Relaxed point defects in Ag2HgSnS4 (Pmn21)

Each is one defect in a periodic cell, named by the atoms that it adds and removes. Nearby atoms may have rearranged, and its site needn't be the most stable one. Unless it was free, the lattice is the bulk crystal's, which may come from another functional.

One interstitial C atom (Ag12CHg6S24Sn6), loosely relaxed in r2SCAN+rVV10:
49
Lattice="0 7.174 -6.7723 8.0028 0 -6.7723 -8.0028 -7.174 -6.7723" pbc="T T T"
Ag -2.069 -0.979 -16.932
S 1.581 1.352 -16.187
S -0.145 -2.464 -16.147
S -1.989 1.273 -15.901
Ag -6.205 0.221 -14.172
Ag 2.106 1.622 -13.801
Hg 0.012 -2.24 -13.543
Ag -1.866 1.35 -13.462
Sn -3.944 -2.464 -13.412
Sn 3.968 4.881 -13.428
S 1.304 -4.467 -13.055
S 1.968 -0.719 -12.681
S 5.963 6.055 -12.672
S -6.01 -1.522 -12.559
S -2.052 -1.139 -12.634
S 4.091 2.612 -12.625
S -3.765 -4.617 -12.391
S -4.064 1.736 -12.351
S 0.103 2.342 -12.331
Sn -0.343 -4.569 -10.562
Ag 1.949 -1.141 -10.205
Ag -1.947 -1.218 -10.114
Ag -6.204 -0.996 -10.113
Hg 3.877 2.52 -10.078
Ag 2.011 5.856 -10.146
Sn -0.017 2.427 -9.933
S -6.036 -5.926 -9.572
Hg -3.92 -4.443 -9.64
Hg -4.167 2.378 -9.646
S 6.036 1.161 -9.373
S 0.017 -2.456 -9.256
S -1.957 1.189 -9.192
S -0.016 4.713 -9.178
S 3.941 -2.305 -9.08
S -4.141 -2.036 -9.076
S 1.918 1.216 -9.101
S 4.051 4.847 -9.053
Ag 5.685 1.146 -6.95
Hg -0.018 -2.622 -6.801
Sn -4.301 -2.215 -6.653
Ag -2.114 0.945 -6.676
Hg -0.187 4.419 -6.651
Ag 2.28 1.338 -6.588
C -5.054 -4.191 -6.142
S 2.011 -1.143 -5.869
S -2.186 -1.428 -5.828
S -0.043 2.112 -5.741
Ag -2.006 -1.283 -3.358
Sn -0.063 2.439 -3.34

One interstitial C atom (Ag12CHg6S24Sn6, charge +1, atomic moments summing to 0.7 μB), loosely relaxed in r2SCAN+rVV10:
49
Lattice="0 7.174 -6.7723 8.0028 0 -6.7723 -8.0028 -7.174 -6.7723" pbc="T T T"
Ag -2.041 -1.01 -16.951
S -0.129 -2.479 -16.139
S 1.75 1.23 -16.04
S -1.94 1.302 -16.019
Ag -6.281 0.245 -14.154
Hg -0.065 -2.231 -13.576
Ag 2.142 1.617 -13.622
Ag -2.003 1.37 -13.543
Sn -3.977 -2.432 -13.439
Sn 3.967 4.902 -13.429
S 1.122 -4.483 -12.852
S -2.101 -1.091 -12.666
S 1.91 -0.761 -12.697
S 5.969 6.079 -12.687
S -6.055 -1.53 -12.581
S 4.156 2.647 -12.61
S -3.688 -4.594 -12.451
S 0.01 2.333 -12.401
S -4.181 1.699 -12.338
Sn -0.055 -4.62 -10.262
Ag -1.948 -1.239 -10.172
Ag 1.991 -1.108 -10.218
Ag 1.984 5.896 -10.175
Ag -6.145 -1.104 -10.135
Hg 3.913 2.573 -10.059
Sn 0.001 2.437 -9.987
Hg -3.947 -4.436 -9.781
Hg -4.026 2.377 -9.597
S -6.029 -5.903 -9.54
S 6.043 1.169 -9.408
S 0.045 -2.414 -9.248
S -1.883 1.138 -9.188
S -0.027 4.718 -9.222
S 3.937 -2.325 -9.09
S -4.092 -2.071 -9.058
S 1.939 1.243 -9.143
S 4.036 4.91 -9.074
Ag 5.75 1.15 -6.984
Hg -0.029 -2.549 -6.712
Sn -4.377 -2.284 -6.651
Ag -2.114 0.913 -6.655
Hg -0.238 4.406 -6.704
Ag 2.307 1.387 -6.621
C -5.203 -4.221 -6.048
S 2.003 -1.096 -5.902
S -2.257 -1.467 -5.842
S -0.022 2.114 -5.773
Ag -2.025 -1.27 -3.377
Sn -0.056 2.435 -3.374

One interstitial C atom (Ag12CHg6S24Sn6, charge +3, atomic moments summing to 0.6 μB), loosely relaxed in r2SCAN+rVV10:
49
Lattice="0 7.174 -6.7723 8.0028 0 -6.7723 -8.0028 -7.174 -6.7723" pbc="T T T"
Ag -1.711 -1.316 -16.964
S -1.95 1.138 -16.224
S 0.317 -2.602 -16.12
S 1.947 1.162 -15.831
Hg -0.781 -2.213 -14.029
Ag -1.794 0.938 -13.8
Sn 4.007 4.83 -13.46
Sn -4.175 -2.419 -13.409
Ag 1.68 1.81 -13.419
S 3.953 2.552 -12.653
S 5.998 5.962 -12.668
S 1.944 -1.897 -12.585
S -3.742 -4.6 -12.489
C 1.907 -3.646 -12.462
S -6.157 -1.445 -12.493
S -2.276 -1.115 -12.496
S 0.402 -4.502 -12.424
S -0.454 2.518 -12.437
Ag 2.051 -1.089 -10.169
Ag 2.095 5.798 -10.22
Ag -1.685 -1.257 -10.074
Ag -5.691 -1.055 -10.101
Hg 3.962 2.721 -10.097
Sn -0.043 2.414 -10.045
Sn 0.042 -4.775 -9.915
Hg -4.177 -4.705 -9.91
Hg -3.933 2.49 -9.7
S 1.973 1.243 -9.379
S 6.001 1.247 -9.353
S -6.101 -6.144 -9.27
S -1.904 1.108 -9.231
S 0.089 4.655 -9.201
S 0.186 -2.522 -9.137
S -3.792 -2.331 -9.111
S 4.042 -2.262 -9.111
S 4.156 4.993 -9.022
Ag -6.536 -6.534 -6.894
Ag 5.762 1.052 -6.921
Ag 2.392 1.394 -6.91
Sn -3.745 -2.346 -6.725
Ag -2.023 1.309 -6.728
Hg -0.236 4.321 -6.699
Hg 0.161 -2.32 -6.559
S 2.165 -1 -5.896
S -2.021 -1.067 -5.759
S -4.565 -4.51 -5.729
S 0.175 2.061 -5.737
Sn 0.013 2.278 -3.341
Ag -1.853 -1.196 -3.247

One interstitial Cu atom (Ag12CuHg6S24Sn6, charge +1), loosely relaxed in r2SCAN+rVV10:
49
Lattice="0 7.174 -6.7723 8.0028 0 -6.7723 -8.0028 -7.174 -6.7723" pbc="T T T"
Cu 2.423 2.025 -18.067
Ag -1.919 -1.23 -16.94
S 0.036 -2.53 -16.058
S -2.12 1.161 -16.053
S 1.839 1.242 -16.067
Ag -2.044 1.072 -13.565
Hg -0.017 -2.629 -13.514
Sn -3.993 -2.444 -13.51
Ag 2.113 1.26 -13.5
Sn 4.007 4.858 -13.41
S -2.046 -1.272 -12.684
S -5.931 -1.211 -12.74
S 2.001 -1.154 -12.731
S 4.066 2.577 -12.659
S 5.977 6.04 -12.667
S -0.024 2.232 -12.517
S 0.215 -4.906 -12.367
Ag 1.867 -1.288 -10.255
Ag -2.013 -1.316 -10.207
Ag -6.064 -1.109 -10.248
Ag 1.932 5.859 -10.171
Hg -4.096 -4.559 -10.136
Sn 0.091 2.343 -10.105
Hg 4.038 2.512 -10.065
Sn -0.196 -4.762 -9.95
Hg -3.537 2.741 -9.736
S -6.076 -6.035 -9.422
S -1.821 1.067 -9.281
S 2.003 1.12 -9.316
S 6.088 1.176 -9.276
S -0.049 4.593 -9.274
S -0.056 -2.502 -9.184
S -4.086 -2.242 -9.132
S 3.946 -2.141 -9.071
S 4.015 4.877 -9.144
Ag -5.716 -6.077 -7.015
Ag -2.026 1.161 -6.757
Ag 2.075 1.234 -6.811
Ag 6.148 1.258 -6.773
Sn -4.056 -2.349 -6.722
Hg -0.032 4.618 -6.687
Hg 0.01 -2.557 -6.585
S -2.094 -1.204 -5.91
S 2.037 -1.144 -5.893
S 4.094 2.477 -5.912
S -3.891 -4.606 -5.835
S 0.021 2.272 -5.754
Ag -1.951 -1.189 -3.417
Sn -0.014 2.391 -3.347

One interstitial Cu atom (Ag12CuHg6S24Sn6, charge -1), relaxed in r2SCAN+rVV10:
49
Lattice="0 7.174 -6.7723 8.0028 0 -6.7723 -8.0028 -7.174 -6.7723" pbc="T T T"
Ag -1.936 -0.959 -16.924
S 1.871 1.131 -16.059
S -0.287 -2.664 -15.926
Ag 1.97 1.064 -13.599
Sn -3.934 -2.367 -13.523
Ag -1.91 1.317 -13.537
Sn 4.004 4.783 -13.377
Hg 0.248 -2.584 -13.309
S -1.91 -1.252 -12.83
S 2.25 -1.272 -12.714
S -5.955 -1.246 -12.747
S 3.923 2.509 -12.639
S 6.003 5.92 -12.649
S -0.058 -4.965 -12.451
S 0.109 2.401 -12.492
S -3.972 1.497 -12.121
Cu -4.288 -0.13 -10.685
Ag 1.92 -1.186 -10.26
Ag -1.774 -1.033 -10.298
Hg -3.984 -4.233 -10.216
Ag -6.569 -1.34 -10.218
Hg -3.853 2.949 -10.2
Ag 2.004 6.082 -10.15
Sn 0.104 2.438 -10.08
Hg 4.127 2.569 -10.056
Sn -0.012 -4.78 -10.029
S -4.068 -1.881 -9.354
S -5.939 -5.843 -9.305
S -2.084 -5.786 -9.258
S -0.002 -2.493 -9.269
S 6.095 1.068 -9.328
S 2.051 1.211 -9.328
S 0.05 4.712 -9.272
S -1.793 1.294 -9.209
S 4.03 4.94 -9.166
S 3.992 -2.122 -9.027
Sn -3.978 -2.848 -6.913
Ag -5.993 -5.817 -6.842
Ag -2.191 1.117 -6.754
Ag 5.953 1.107 -6.829
Ag 2 1.275 -6.834
Hg 0.063 4.487 -6.712
Hg -0.062 -2.372 -6.648
S -2.199 -1.263 -5.997
S 4.031 2.53 -5.972
S 2.086 -1.107 -5.892
S -0.084 2.166 -5.722
Ag -1.912 -1.303 -3.553
Sn 0.011 2.33 -3.313

One interstitial Cu atom (Ag12CuHg6S24Sn6, atomic moments summing to 0.7 μB), loosely relaxed in r2SCAN+rVV10:
49
Lattice="0 7.174 -6.7723 8.0028 0 -6.7723 -8.0028 -7.174 -6.7723" pbc="T T T"
Ag -1.876 -1.189 -16.792
S -2.012 1.238 -16.072
S 0.123 -2.479 -16.048
S 1.853 1.201 -15.98
Sn -4.017 -2.607 -13.589
Ag -1.97 1.289 -13.601
Hg 0.294 -2.591 -13.486
Ag 2 1.179 -13.497
Sn 3.961 4.833 -13.398
S -5.902 -1.25 -12.82
S -2.088 -1.31 -12.845
S 4.022 2.53 -12.717
S 2.127 -1.152 -12.572
S -0.097 -4.877 -12.456
S 0.009 2.32 -12.455
S 5.902 6.009 -12.543
S -3.991 2.293 -12.335
Cu -3.97 0.023 -12.214
Ag -2.021 -1.081 -10.357
Ag -5.925 -1.081 -10.323
Hg 3.976 2.46 -10.168
Ag 1.999 5.994 -10.152
Ag 1.92 -1.31 -10.09
Sn -0.045 -4.738 -10.039
Hg -4.046 -4.461 -10.025
Sn 0.001 2.408 -10.045
Hg -4.009 2.569 -9.772
S -6.027 -5.964 -9.255
S -0.133 -2.468 -9.255
S 1.95 1.154 -9.339
S 6.079 1.219 -9.302
S -3.979 -2.123 -9.169
S -1.88 1.175 -9.185
S 0.059 4.664 -9.197
S 4.023 4.821 -9.204
S 4.04 -2.19 -9.034
Ag 2.021 1.161 -6.87
Ag -6.049 -5.832 -6.784
Ag 5.951 1.138 -6.832
Sn -3.974 -2.522 -6.683
Hg -0.107 -2.507 -6.671
Ag -1.96 1.187 -6.688
Hg -0.213 4.562 -6.659
S 1.992 -1.18 -5.876
S -2.089 -1.162 -5.82
S 3.985 2.391 -5.845
S 0.08 2.272 -5.68
Ag -1.872 -1.211 -3.342
Sn 0.032 2.416 -3.274

One interstitial F atom (Ag12FHg6S24Sn6, charge -1), relaxed in r2SCAN+rVV10:
49
Lattice="0 7.174 -6.7723 8.0028 0 -6.7723 -8.0028 -7.174 -6.7723" pbc="T T T"
Ag -1.999 -1.172 -16.95
S -1.953 1.217 -16.063
S -0.087 -2.542 -15.98
S 1.932 1.148 -16.046
F -4.007 -0.074 -14.402
Sn -4.005 -1.979 -13.577
Ag 2.031 1.225 -13.557
Ag -1.965 1.211 -13.545
Hg -0.048 -2.604 -13.388
Sn 3.985 4.802 -13.422
S -3.974 -4.353 -12.698
S 2.039 -1.181 -12.681
S 5.933 6.017 -12.69
S 3.975 2.549 -12.597
S -0.027 -4.951 -12.474
S -6.072 -1.184 -12.543
S -1.949 -1.174 -12.527
S 0.016 2.297 -12.431
Hg -4.024 -4.627 -10.18
Ag 2.005 -1.314 -10.201
Ag 2.078 6.015 -10.19
Sn -0.007 -4.804 -10.067
Ag -6.047 -1.32 -10.059
Ag -1.905 -1.222 -10.035
Sn 0.015 2.382 -10.017
Hg 3.966 2.378 -9.956
Hg -4.04 2.535 -10.023
S -6.074 -5.946 -9.286
S 6.089 1.107 -9.255
S 0.047 -2.565 -9.187
S 1.892 1.07 -9.233
S -1.945 1.205 -9.242
S 0.11 4.636 -9.203
S 4.016 4.738 -9.203
S 4.044 -2.282 -9.068
S -3.972 -2.298 -9.043
Ag -5.98 -5.923 -6.75
Ag -2.115 1.186 -6.74
Ag 5.817 1.264 -6.747
Ag 2.166 1.37 -6.736
Hg 0.028 -2.529 -6.592
Sn -4.005 -2.394 -6.637
Hg 0.002 4.581 -6.6
S 2.059 -1.091 -5.927
S -3.967 -4.629 -5.807
S -2.062 -1.186 -5.848
S -0.03 2.218 -5.704
Ag -1.852 -1.291 -3.342
Sn -0.025 2.384 -3.29

One interstitial F atom (Ag12FHg6S24Sn6, charge +1), loosely relaxed in r2SCAN+rVV10:
49
Lattice="0 7.174 -6.7723 8.0028 0 -6.7723 -8.0028 -7.174 -6.7723" pbc="T T T"
Ag -1.857 -1.202 -16.903
S 0.09 -2.561 -16.062
S 1.673 1.19 -16.122
S -1.938 1.145 -16.02
Hg -0.111 -2.272 -13.554
Ag 2.085 1.19 -13.65
Ag -1.971 1.342 -13.535
Sn 3.985 4.694 -13.499
Sn -4.009 -2.203 -13.42
S -6.031 -1.167 -12.667
S 2.004 -1.159 -12.653
S 4.044 2.447 -12.663
S -1.62 -4.61 -12.598
S -2.104 -1.001 -12.57
S 5.973 5.788 -12.613
S 0.103 2.296 -12.459
S -3.691 -4.499 -12.433
F 0.938 -4.422 -12.003
Sn -0.19 -4.667 -10.324
Ag 2.094 5.822 -10.297
Ag -5.935 -1.154 -10.167
Ag 1.993 -1.211 -10.142
Sn -0.084 2.382 -10.054
Hg 3.735 2.626 -10.109
Ag -2.012 -1.116 -10.027
Hg -4.283 2.484 -9.977
S 5.931 1.218 -9.65
Hg -4.132 -4.848 -9.574
S -0.035 -2.483 -9.319
S 0.075 4.657 -9.273
S 1.865 1.173 -9.219
S -2.056 1.274 -9.238
S -4.024 -2.375 -9.083
S 4.032 -2.305 -9.128
S 4.097 4.913 -9.057
Ag 6.19 0.445 -7.397
Ag -5.658 -5.985 -6.796
Ag 2.506 1.184 -6.766
Hg -0.005 4.442 -6.751
Hg -0.086 -2.587 -6.744
Sn -4.031 -2.344 -6.657
Ag -1.838 1.288 -6.724
S 2.072 -1.217 -5.982
S -2.061 -1.148 -5.928
S -3.92 -4.578 -5.786
S 0.353 2.174 -5.734
Ag -1.898 -1.311 -3.418
Sn -0.019 2.361 -3.342
S 1.771 0.994 -2.441

One interstitial F atom (Ag12FHg6S24Sn6, atomic moments summing to 0.8 μB), loosely relaxed in r2SCAN+rVV10:
49
Lattice="0 7.174 -6.7723 8.0028 0 -6.7723 -8.0028 -7.174 -6.7723" pbc="T T T"
Ag -1.996 -1.157 -16.938
S -0.078 -2.535 -15.993
S 1.934 1.146 -16.039
S -1.946 1.221 -16.042
F -4.001 -0.063 -14.388
Sn -4.018 -1.983 -13.59
Ag -1.993 1.174 -13.5
Ag 2.029 1.236 -13.544
Hg -0.019 -2.6 -13.411
Sn 3.983 4.803 -13.432
S -3.961 -4.362 -12.697
S 2.042 -1.173 -12.677
S 5.938 6.003 -12.679
S 3.975 2.545 -12.608
S -0.024 -4.947 -12.483
S -6.071 -1.189 -12.544
S -1.947 -1.204 -12.531
S -0.019 2.284 -12.448
Hg -4.022 -4.644 -10.173
Ag 1.999 -1.298 -10.191
Ag 2.06 6.008 -10.172
Sn 0.002 -4.803 -10.066
Ag -6.041 -1.313 -10.059
Ag -1.917 -1.199 -10.037
Sn 0.01 2.377 -10.021
Hg 3.969 2.385 -9.974
Hg -4.045 2.53 -10.018
S -6.075 -5.95 -9.279
S 0.041 -2.555 -9.206
S 1.899 1.084 -9.232
S 6.083 1.121 -9.24
S -1.949 1.207 -9.232
S 0.099 4.64 -9.22
S 4.027 4.752 -9.216
S -3.968 -2.303 -9.062
S 4.043 -2.282 -9.079
Ag -5.972 -5.927 -6.743
Sn -4.006 -2.378 -6.652
Ag -2.101 1.177 -6.728
Ag 5.825 1.238 -6.72
Ag 2.175 1.36 -6.733
Hg 0.032 -2.526 -6.613
Hg 0.005 4.579 -6.619
S 2.056 -1.1 -5.914
S -3.981 -4.621 -5.812
S -2.055 -1.194 -5.849
S -0.02 2.219 -5.707
Ag -1.867 -1.268 -3.338
Sn -0.025 2.384 -3.291

One interstitial Cl atom (Ag12ClHg6S24Sn6, charge -1), loosely relaxed in r2SCAN+rVV10:
49
Lattice="0 7.174 -6.7723 8.0028 0 -6.7723 -8.0028 -7.174 -6.7723" pbc="T T T"
Ag -1.862 -1.345 -16.96
S 1.961 1.024 -16.077
S -1.923 1.03 -16.045
S 0.032 -2.594 -15.918
Ag 1.837 1.173 -13.572
Sn -4.081 -2.474 -13.543
Ag -1.929 1.147 -13.534
Sn 3.979 4.796 -13.465
Hg 0.008 -2.541 -13.273
S 2.226 -1.289 -12.752
S -6.006 -1.256 -12.716
S -2.207 -1.294 -12.71
S 5.957 5.924 -12.672
S -0.043 2.645 -12.599
S 3.819 2.551 -12.633
S 0.012 -4.961 -12.468
Cl 0.025 -0.083 -11.261
Ag -6.035 -1.381 -10.224
Sn -0.01 2.258 -10.186
Ag 1.888 5.882 -10.216
Hg -3.95 -4.795 -10.099
Hg -4.071 2.52 -10.059
Hg 4.036 2.572 -10.076
Sn 0.015 -4.925 -10.042
Ag -2.047 -1.16 -10.009
Ag 2.113 -1.144 -10.043
S -6.054 -6.068 -9.292
S 0.042 -2.669 -9.311
S 6.06 1.145 -9.318
S -0.038 4.569 -9.326
S -3.973 -2.439 -9.181
S -2.025 1.307 -9.151
S 2.024 1.332 -9.164
S 3.989 4.933 -9.172
S 4.057 -2.296 -9.102
Ag -5.942 -6.008 -6.778
Sn -3.906 -2.514 -6.77
Hg 0.085 -2.241 -6.781
Ag 6.018 1.115 -6.819
Hg -0.023 4.567 -6.816
Ag -2.197 1.285 -6.675
Ag 1.972 1.411 -6.712
S -2.083 -1.138 -5.966
S -3.939 -4.746 -5.867
S 2.136 -1.018 -5.921
S 4.079 2.464 -5.893
S -0.099 2.285 -5.661
Ag -1.911 -1.236 -3.479
Sn 0.019 2.358 -3.258

One interstitial Cl atom (Ag12ClHg6S24Sn6, charge +1), loosely relaxed in r2SCAN+rVV10:
49
Lattice="0 7.174 -6.7723 8.0028 0 -6.7723 -8.0028 -7.174 -6.7723" pbc="T T T"
Ag -1.826 -1.311 -16.902
S 0.201 -2.547 -16.087
S -2.024 1.067 -16.026
S 1.642 1.237 -15.995
Ag -5.161 1.14 -13.788
Hg -0.264 -2.241 -13.652
Ag -1.792 1.241 -13.582
Ag 2.149 1.13 -13.53
Sn 3.976 4.688 -13.527
Sn -4.082 -2.213 -13.387
S 1.959 -1.206 -12.655
S -6.045 -1.051 -12.684
S 4.079 2.464 -12.64
S 5.945 5.795 -12.611
S -1.846 -4.61 -12.51
S -2.153 -1.032 -12.515
Cl 0.979 -4.661 -12.381
S -3.91 -4.491 -12.376
S 0.162 2.321 -12.446
Ag 2.127 5.723 -10.324
Sn -0.292 -4.719 -10.236
Ag -5.867 -1.025 -10.192
Ag 1.983 -1.241 -10.15
Sn -0.108 2.39 -10.051
Hg 3.702 2.616 -10.093
Ag -1.974 -1.098 -9.976
Hg -4.332 2.449 -10.01
Hg -4.183 -4.767 -9.561
S 5.939 1.263 -9.607
S -0.052 -2.524 -9.29
S 0.062 4.668 -9.277
S 4.027 -2.314 -9.154
S 1.835 1.154 -9.236
S -2.076 1.292 -9.227
S -4.016 -2.318 -9.067
S 4.11 4.894 -9.016
Ag 6.149 0.507 -7.337
Ag 2.43 1.153 -6.787
Hg -0.149 -2.554 -6.678
Ag -1.798 1.348 -6.729
Hg 0.011 4.516 -6.745
Sn -4.034 -2.311 -6.633
S 2.058 -1.233 -6.001
S -2.082 -1.072 -5.911
S -3.65 -4.523 -5.754
S 0.342 2.239 -5.723
Ag -1.912 -1.261 -3.387
Sn 0.005 2.358 -3.323
S 1.794 0.927 -2.515

One interstitial Cl atom (Ag12ClHg6S24Sn6, atomic moments summing to 0.8 μB), relaxed in r2SCAN+rVV10:
49
Lattice="0 7.174 -6.7723 8.0028 0 -6.7723 -8.0028 -7.174 -6.7723" pbc="T T T"
Ag -1.867 -1.329 -16.985
S 1.963 1.031 -16.054
S 0.048 -2.566 -15.958
S -1.94 1.037 -16.041
Sn -4.092 -2.452 -13.544
Ag -1.976 1.118 -13.524
Ag 1.882 1.137 -13.533
Sn 3.962 4.799 -13.466
Hg -0.002 -2.589 -13.338
S 2.192 -1.294 -12.76
S -2.178 -1.298 -12.727
S -6 -1.224 -12.712
S 3.851 2.548 -12.653
S 5.931 5.95 -12.696
S -0.043 2.5 -12.554
S 0.016 -4.976 -12.471
Cl 0.014 -0.196 -11.066
Ag -6 -1.356 -10.213
Ag 1.895 5.907 -10.213
Hg -3.939 -4.775 -10.13
Sn -0.017 2.308 -10.125
Hg -4.124 2.515 -10.128
Hg 4.086 2.617 -10.106
Sn 0.008 -4.957 -10.049
Ag -2 -1.202 -10.039
Ag 2.111 -1.103 -10.033
S -6.037 -6.031 -9.317
S 6.072 1.166 -9.332
S -0.044 4.612 -9.309
S 0.058 -2.717 -9.245
S -3.922 -2.383 -9.195
S -2.069 1.329 -9.179
S 2.052 1.368 -9.174
S 3.99 4.958 -9.169
S 3.999 -2.299 -9.125
Ag -5.946 -6 -6.813
Sn -3.894 -2.464 -6.766
Ag 6.014 1.137 -6.84
Hg -0.027 4.599 -6.775
Hg 0.068 -2.369 -6.688
Ag -2.173 1.246 -6.697
Ag 1.985 1.367 -6.707
S -3.953 -4.711 -5.914
S -2.056 -1.148 -5.937
S 2.093 -1.053 -5.929
S 4.076 2.482 -5.913
S -0.09 2.294 -5.697
Ag -1.965 -1.236 -3.434
Sn 0.026 2.376 -3.292

One interstitial N atom (Ag12Hg6NS24Sn6, charge -3), loosely relaxed in r2SCAN+rVV10:
49
Lattice="0 7.174 -6.7723 8.0028 0 -6.7723 -8.0028 -7.174 -6.7723" pbc="T T T"
Ag -1.67 -1.45 -17.192
S -1.935 0.962 -16.228
S 2.027 0.965 -16.231
S 0.06 -2.663 -15.895
Ag 1.514 0.862 -13.821
Ag -1.876 1.175 -13.696
Sn -3.985 -2.387 -13.559
Sn 3.942 4.679 -13.512
Hg 0.302 -2.395 -13.054
S 5.975 5.802 -12.86
S -6.051 -1.341 -12.817
S -2.174 -1.121 -12.684
S 3.801 2.431 -12.686
S -0.023 2.586 -12.705
S 0.015 -4.985 -12.628
S -3.735 -4.585 -12.584
S 1.522 -0.577 -11.761
N 0.61 0.031 -10.566
Hg -3.924 2.538 -10.41
Ag -5.976 -1.542 -10.299
Sn 0.123 2.081 -10.314
Sn 0.035 -5.052 -10.208
Ag -1.7 -0.983 -10.157
Hg 4.055 2.622 -10.168
Ag 1.904 5.779 -10.119
Hg -3.943 -4.593 -9.88
S -0.189 4.565 -9.599
S 0.11 -2.778 -9.507
S -6.007 -6.074 -9.362
S 6.056 1.105 -9.425
S -3.782 -2.236 -9.216
S -1.99 1.388 -9.213
S 4.141 5.063 -9.201
S 3.703 -2.315 -9.136
Ag 1.928 -0.443 -8.73
S 2.058 2.116 -8.701
Hg 0.07 4.371 -7.16
Hg -0.49 -2.347 -7.13
Ag 5.967 1.039 -6.918
Ag -5.841 -6.06 -6.77
Sn -4.513 -2.135 -6.759
Ag -2.087 1.286 -6.681
Ag 2.383 1.06 -6.209
S -3.923 -4.569 -6.115
S 1.968 -1.337 -5.955
S -2.272 -1.124 -5.994
S 0.075 2.233 -5.722
Ag -2.259 -1.392 -3.507
Sn 0.031 2.338 -3.312

One interstitial N atom (Ag12Hg6NS24Sn6, charge -1), loosely relaxed in r2SCAN+rVV10:
49
Lattice="0 7.174 -6.7723 8.0028 0 -6.7723 -8.0028 -7.174 -6.7723" pbc="T T T"
Ag -1.925 -1.254 -17.013
S 1.985 1.091 -16.187
S 0 -2.579 -16.076
S -1.904 1.107 -16.09
Ag 1.881 1.097 -13.785
Ag -1.615 0.977 -13.603
Hg 0.315 -2.687 -13.486
Sn -3.889 -2.422 -13.504
Sn 3.965 4.76 -13.474
S -1.856 -1.369 -12.729
S -5.864 -1.23 -12.746
S -3.72 2.213 -12.735
S 3.871 2.512 -12.685
S 5.941 5.938 -12.738
S -0.028 -5.116 -12.552
N 2.238 -2.155 -12.563
S 0.115 2.418 -12.435
S 2.311 -0.535 -12.03
Ag -5.995 -1.35 -10.25
Sn 0.029 -4.869 -10.164
Ag -1.897 -1.216 -10.224
Hg 3.972 2.504 -10.155
Hg -4.027 2.595 -10.223
Ag 1.929 5.849 -10.142
Hg -3.963 -4.691 -10.046
Sn -0.04 2.434 -10.038
Ag 1.583 -0.978 -9.704
S 6.02 1.139 -9.355
S -6.077 -6.033 -9.335
S -1.973 1.17 -9.333
S -0.151 4.717 -9.258
S -0.106 -2.681 -9.178
S -3.948 -2.338 -9.146
S 3.783 -2.315 -9.108
S 4.036 4.875 -9.141
S 1.906 1.442 -9.024
Ag 5.905 1.116 -6.875
Ag -5.877 -5.938 -6.821
Ag -2.241 1.168 -6.848
Sn -4.038 -2.679 -6.728
Hg 0.072 4.586 -6.687
Hg -0.174 -2.401 -6.552
Ag 2.026 1.259 -6.513
S -2.269 -1.189 -5.911
S 2.042 -1.179 -5.881
S 4.078 2.512 -5.861
S -0.161 2.24 -5.745
Ag -2.186 -1.283 -3.414
Sn -0.033 2.341 -3.335

One interstitial N atom (Ag12Hg6NS24Sn6, charge +1, atomic moments summing to 1.4 μB), loosely relaxed in r2SCAN+rVV10:
49
Lattice="0 7.174 -6.7723 8.0028 0 -6.7723 -8.0028 -7.174 -6.7723" pbc="T T T"
Ag -1.851 -1.191 -16.975
S 2.016 1.039 -16.147
S -1.891 1.214 -16.103
S 0.04 -2.552 -16.028
Ag 1.965 1.214 -13.66
Ag -2.039 1.14 -13.613
Sn -3.959 -2.408 -13.503
Sn 4.003 4.768 -13.483
Hg 0.045 -2.668 -13.425
S 2.044 -1.19 -12.755
S 0.017 -5.08 -12.691
S -5.908 -1.197 -12.748
S -1.996 -1.227 -12.71
S 3.917 2.517 -12.678
S 5.965 5.928 -12.702
S -0.031 2.28 -12.514
Sn 0.093 -5.043 -10.303
Ag -5.971 -1.395 -10.274
Ag 1.981 -1.152 -10.258
Ag -2.169 -0.983 -10.255
Hg -4.013 -4.69 -10.156
Ag 2.034 5.901 -10.186
Sn 0.01 2.37 -10.082
Hg -4.081 2.61 -10.09
Hg 4.04 2.588 -10.103
N 0.453 -3.025 -9.891
S -6.03 -6.032 -9.364
S 6.069 1.168 -9.399
S 1.982 1.191 -9.34
S 0.041 4.64 -9.289
S -1.978 1.304 -9.249
S -3.94 -2.357 -9.13
S 3.967 -2.239 -9.126
S 4.095 4.92 -9.139
S -0.231 -1.97 -8.955
Ag -5.831 -5.983 -6.89
Ag 5.924 1.064 -6.927
Ag 2.077 1.319 -6.859
Sn -3.997 -2.414 -6.715
Ag -2.089 1.244 -6.746
Hg 0.042 4.585 -6.695
Hg 0.056 -2.45 -6.174
S -3.942 -4.657 -5.88
S -2.114 -1.135 -5.894
S 2.129 -1.074 -5.918
S 4.097 2.508 -5.934
S 0.013 2.246 -5.752
Ag -1.929 -1.256 -3.379
Sn 0.029 2.379 -3.337

One interstitial N atom (Ag12Hg6NS24Sn6, charge -2, atomic moments summing to 0.7 μB), loosely relaxed in r2SCAN+rVV10:
49
Lattice="0 7.174 -6.7723 8.0028 0 -6.7723 -8.0028 -7.174 -6.7723" pbc="T T T"
Ag -1.736 -1.46 -17.007
S -1.897 0.975 -16.222
S 2.096 1.022 -16.193
S 0.13 -2.629 -15.828
Ag 1.753 1.361 -13.773
Ag -1.952 1.246 -13.714
Sn -4.027 -2.407 -13.535
Sn 3.952 4.772 -13.486
Hg 0.125 -2.584 -13.07
S -6.042 -1.305 -12.755
S -2.16 -1.13 -12.827
S 5.976 5.844 -12.728
S -3.781 -4.596 -12.583
S 3.811 2.524 -12.648
S -0.117 2.646 -12.634
S 0.04 -5.027 -12.535
S 1.254 -0.546 -12.119
N 0.26 -0.056 -10.908
Hg -3.854 2.526 -10.387
Ag -1.834 -1.053 -10.322
Sn 0.097 2.015 -10.283
Ag -5.903 -1.467 -10.234
Ag 1.901 5.792 -10.214
Sn 0.088 -4.992 -10.091
Hg 4.145 2.542 -10.101
Hg -3.942 -4.627 -9.9
Ag 1.877 -1.003 -9.509
S -0.04 4.438 -9.474
S -5.978 -6.103 -9.347
S -0.056 -2.75 -9.309
S 6.135 1.087 -9.329
S -3.744 -2.278 -9.226
S -1.985 1.298 -9.188
S 4.052 4.923 -9.184
S 3.937 -2.34 -9.128
S 2.127 1.468 -8.957
Hg 0.005 4.484 -7.018
Ag -5.831 -6.046 -6.789
Sn -4.443 -2.166 -6.785
Ag 5.963 1.058 -6.832
Hg -0.2 -2.131 -6.732
Ag -2.168 1.283 -6.702
Ag 2.118 1.432 -6.436
S -3.932 -4.572 -6.079
S 2.072 -1.085 -5.95
S -2.298 -1.085 -5.933
S -0.081 2.304 -5.64
Ag -1.96 -1.362 -3.477
Sn 0.078 2.353 -3.234
